Relaxed structures: P63/mmc MoSe2(0001) on R-3c InF3(01-12)

6 cells of MoSe2(0001) on 2 of InF3(01-12), with [1-100] along [01-1-1]; the film is strained by +2.4% and +0.2% in the plane and −0.4% along its normal. The learned potential PET-MAD placed the film on the substrate, for up to three pairs of terminations. DFT then relaxed up to 6 Å on each side of the interface, with the rest of the substrate held and the rest of the film rigid, and the same atoms of each slab alone.

The interface (60 F, 20 In, 24 Mo and 48 Se atoms), relaxed in r2SCAN+rVV10:
152
Lattice="0 5.7461 0 -10.1654 0 0 0 0 57.6" pbc="T T F"
F -8.516 5.462 6.99
F -3.433 5.462 6.99
F -6.616 3.515 8.161
F -1.533 3.515 8.161
F -5.899 0.676 8.251
F -0.817 0.676 8.251
In -7.623 5.303 8.714
In -2.54 5.303 8.714
In -5.114 2.406 8.962
In -0.031 2.406 8.962
F -8.46 1.412 9.369
F -3.377 1.412 9.369
F -9.242 4.131 9.441
F -4.16 4.131 9.441
F -6.916 5.039 10.681
F -1.833 5.039 10.681
F -5.972 2.148 10.805
F -0.889 2.148 10.805
F -9.293 0.093 12.04
F -4.21 0.093 12.04
F -8.513 2.967 12.044
F -3.43 2.967 12.044
In -5.083 1.875 12.645
In 0 1.875 12.645
In -7.624 4.748 12.645
In -2.541 4.748 12.645
F -6.756 0.795 13.245
F -1.673 0.795 13.245
F -5.951 3.668 13.245
F -0.868 3.668 13.245
F -9.36 1.563 14.537
F -4.277 1.563 14.537
F -8.43 4.436 14.537
F -3.347 4.436 14.537
F -6.756 2.33 15.829
F -1.673 2.33 15.829
F -5.951 5.204 15.829
F -0.868 5.204 15.829
In -5.083 1.25 16.429
In 0 1.25 16.429
In -7.624 4.123 16.429
In -2.541 4.123 16.429
F -8.492 0.17 17.029
F -3.409 0.17 17.029
F -9.297 3.043 17.029
F -4.215 3.043 17.029
F -5.888 0.938 18.321
F -0.806 0.938 18.321
F -6.819 3.811 18.321
F -1.736 3.811 18.321
F -8.492 1.705 19.614
F -3.409 1.705 19.614
F -9.297 4.579 19.614
F -4.215 4.579 19.614
In -10.157 0.627 20.215
In -5.085 0.616 20.202
In -7.632 3.5 20.215
In -2.539 3.489 20.202
F -0.798 2.483 20.689
F -6.824 5.355 20.691
F -5.963 2.401 20.774
F -1.661 5.274 20.773
F -9.354 0.265 22.115
F -8.43 3.137 22.116
F -4.367 0.406 22.154
F -3.255 3.279 22.155
F -1.57 1.222 22.837
F -6.047 4.098 22.837
F -6.579 1.304 23.947
F -1.036 4.176 23.948
In -0.082 0.299 23.998
In -2.496 2.681 24.005
In -7.533 3.173 23.998
In -5.12 5.555 24.006
F -9.076 1.943 24.597
F -8.703 4.817 24.598
F -4.025 1.446 24.706
F -3.59 4.318 24.705
F -1.363 1.402 25.287
F -6.25 4.273 25.286
Se -9.731 0.374 27.66
Se -6.325 0.395 27.67
Se -2.962 0.375 27.684
Se -8.029 3.247 27.66
Se -4.633 3.249 27.683
Se -1.269 3.269 27.67
Mo -9.73 2.304 29.292
Mo -6.335 2.307 29.312
Mo -2.949 2.301 29.32
Mo -8.03 5.177 29.291
Mo -4.645 5.174 29.32
Mo -1.259 5.181 29.312
Se -9.72 0.385 30.939
Se -6.347 0.381 30.95
Se -8.04 3.258 30.939
Se -2.95 0.378 30.963
Se -4.645 3.251 30.963
Se -1.247 3.254 30.95
Se -9.726 2.311 34.156
Se -6.338 2.311 34.156
Se -2.949 2.311 34.156
Se -8.032 5.184 34.156
Se -4.644 5.184 34.156
Se -1.255 5.184 34.156
Mo -9.726 0.389 35.801
Mo -6.338 0.389 35.801
Mo -2.949 0.389 35.801
Mo -8.032 3.262 35.801
Mo -4.644 3.262 35.801
Mo -1.255 3.262 35.801
Se -9.726 2.311 37.447
Se -6.338 2.311 37.447
Se -2.95 2.311 37.447
Se -8.032 5.184 37.447
Se -4.644 5.184 37.447
Se -1.255 5.184 37.447
Se -9.727 0.389 40.69
Se -6.338 0.389 40.69
Se -2.95 0.389 40.69
Se -8.033 3.262 40.69
Se -4.644 3.262 40.69
Se -1.256 3.262 40.69
Mo -9.727 2.311 42.335
Mo -6.338 2.311 42.335
Mo -2.95 2.311 42.335
Mo -8.032 5.184 42.335
Mo -4.644 5.184 42.335
Mo -1.256 5.184 42.335
Se -9.727 0.389 43.981
Se -6.339 0.389 43.981
Se -2.95 0.389 43.981
Se -8.033 3.262 43.981
Se -4.644 3.262 43.981
Se -1.256 3.262 43.981
Se -9.724 2.325 47.242
Se -6.336 2.325 47.242
Se -2.947 2.325 47.242
Se -8.03 5.198 47.242
Se -4.642 5.198 47.242
Se -1.253 5.198 47.242
Mo -9.724 0.402 48.877
Mo -6.335 0.402 48.877
Mo -2.947 0.402 48.877
Mo -8.029 3.275 48.877
Mo -4.641 3.275 48.877
Mo -1.252 3.275 48.877
Se -9.722 2.326 50.518
Se -6.334 2.326 50.518
Se -2.945 2.326 50.518
Se -8.028 5.199 50.518
Se -4.639 5.199 50.518
Se -1.251 5.199 50.518

The strained slab of P63/mmc MoSe2(0001) alone (24 Mo and 48 Se atoms), relaxed in r2SCAN+rVV10:
72
Lattice="0 5.7461 0 -10.1654 0 0 0 0 36" pbc="T T F"
Se -9.722 0.354 6.558
Se -6.334 0.354 6.558
Se -2.946 0.354 6.558
Se -8.028 3.228 6.558
Se -4.639 3.227 6.558
Se -1.251 3.227 6.558
Mo -9.723 2.277 8.199
Mo -6.334 2.277 8.198
Mo -2.945 2.277 8.199
Mo -1.251 5.15 8.198
Mo -8.028 5.15 8.198
Mo -4.64 5.15 8.198
Se -9.723 0.354 9.841
Se -6.334 0.355 9.841
Se -2.945 0.354 9.841
Se -8.028 3.228 9.841
Se -4.64 3.228 9.841
Se -1.251 3.228 9.841
Se -9.721 2.289 13.099
Se -6.333 2.289 13.099
Se -2.944 2.289 13.099
Se -8.027 5.162 13.099
Se -4.639 5.162 13.099
Se -1.25 5.162 13.099
Mo -9.721 0.367 14.745
Mo -6.333 0.367 14.745
Mo -2.945 0.367 14.745
Mo -8.027 3.24 14.745
Mo -4.639 3.24 14.745
Mo -1.25 3.24 14.745
Se -9.722 2.289 16.39
Se -6.333 2.289 16.39
Se -2.945 2.289 16.39
Se -8.027 5.162 16.39
Se -4.639 5.162 16.39
Se -1.25 5.162 16.39
Se -9.722 0.368 19.633
Se -6.333 0.368 19.633
Se -2.945 0.368 19.633
Se -8.028 3.241 19.633
Se -4.639 3.241 19.633
Se -1.251 3.241 19.633
Mo -9.722 2.289 21.279
Mo -6.333 2.289 21.279
Mo -2.945 2.289 21.279
Mo -8.027 5.162 21.279
Mo -4.639 5.162 21.279
Mo -1.251 5.162 21.279
Se -9.722 0.367 22.924
Se -6.334 0.367 22.924
Se -2.945 0.367 22.924
Se -8.028 3.241 22.924
Se -4.639 3.241 22.924
Se -1.251 3.241 22.924
Se -9.719 2.303 26.186
Se -6.331 2.303 26.186
Se -2.942 2.303 26.186
Se -8.025 5.176 26.186
Se -4.637 5.176 26.186
Se -1.248 5.176 26.186
Mo -9.719 0.381 27.821
Mo -6.33 0.381 27.821
Mo -2.942 0.381 27.821
Mo -8.024 3.254 27.821
Mo -4.636 3.254 27.821
Mo -1.248 3.254 27.821
Se -9.717 2.305 29.462
Se -6.329 2.305 29.462
Se -2.94 2.305 29.462
Se -8.023 5.178 29.462
Se -4.634 5.178 29.462
Se -1.246 5.178 29.462
